Relaxed surfaces of CsGaTa9Te4 (P4/mmm)

Miller indices refer to the conventional cell with roughly a = 4.9 Å, c = 15.1 Å. A slab's termination, or an adsorbate's site, needn't be the most stable one. Unless it was free, the lattice is the bulk crystal's, which may come from another functional.

A (001) slab (2 Cs, 2 Ga, 18 Ta and 8 Te atoms), relaxed in r2SCAN:
30
Lattice="6.8929 0 0 0 6.8929 0 0 0 31.6661" pbc="T T F"
Cs 0 0 8.446
Te 1.732 1.732 11.217
Te 5.161 1.732 11.217
Te 1.732 5.161 11.217
Te 5.161 5.161 11.217
Ta 0 0 12.784
Ta 3.446 0 12.803
Ta 0 3.446 12.803
Ta 3.446 3.446 12.783
Ta 1.724 1.724 14.295
Ta 5.169 1.724 14.295
Ta 1.724 5.169 14.295
Ta 5.169 5.169 14.295
Ga 0 0 15.83
Ta 3.446 0 15.833
Ta 0 3.446 15.833
Ga 3.446 3.446 15.836
Ta 1.723 1.723 17.371
Ta 5.17 1.723 17.371
Ta 1.723 5.17 17.371
Ta 5.17 5.17 17.371
Ta 0 0 18.883
Ta 3.446 0 18.863
Ta 0 3.446 18.863
Ta 3.446 3.446 18.882
Te 1.715 1.715 20.449
Te 5.178 1.715 20.449
Te 1.715 5.178 20.449
Te 5.178 5.178 20.449
Cs 3.446 3.446 23.22

A (001) slab (1 Cs, 1 Ga, 9 Ta and 4 Te atoms), relaxed in r2SCAN with the first 6 atoms held:
15
Lattice="4.874 0 0 0 4.874 0 0 0 28.6345" pbc="T T F"
Ta 0 0 12.783
Ta 2.437 2.437 12.811
Ta 2.437 0 14.301
Ta 0 2.437 14.301
Ga 0 0 15.833
Ta 2.437 2.437 15.833
Cs 0 0 8.393
Te 2.437 0 11.242
Te 0 2.437 11.242
Ta 2.437 0 17.367
Ta 0 2.437 17.367
Ta 0 0 18.88
Ta 2.437 2.437 18.863
Te 2.437 0 20.421
Te 0 2.437 20.421
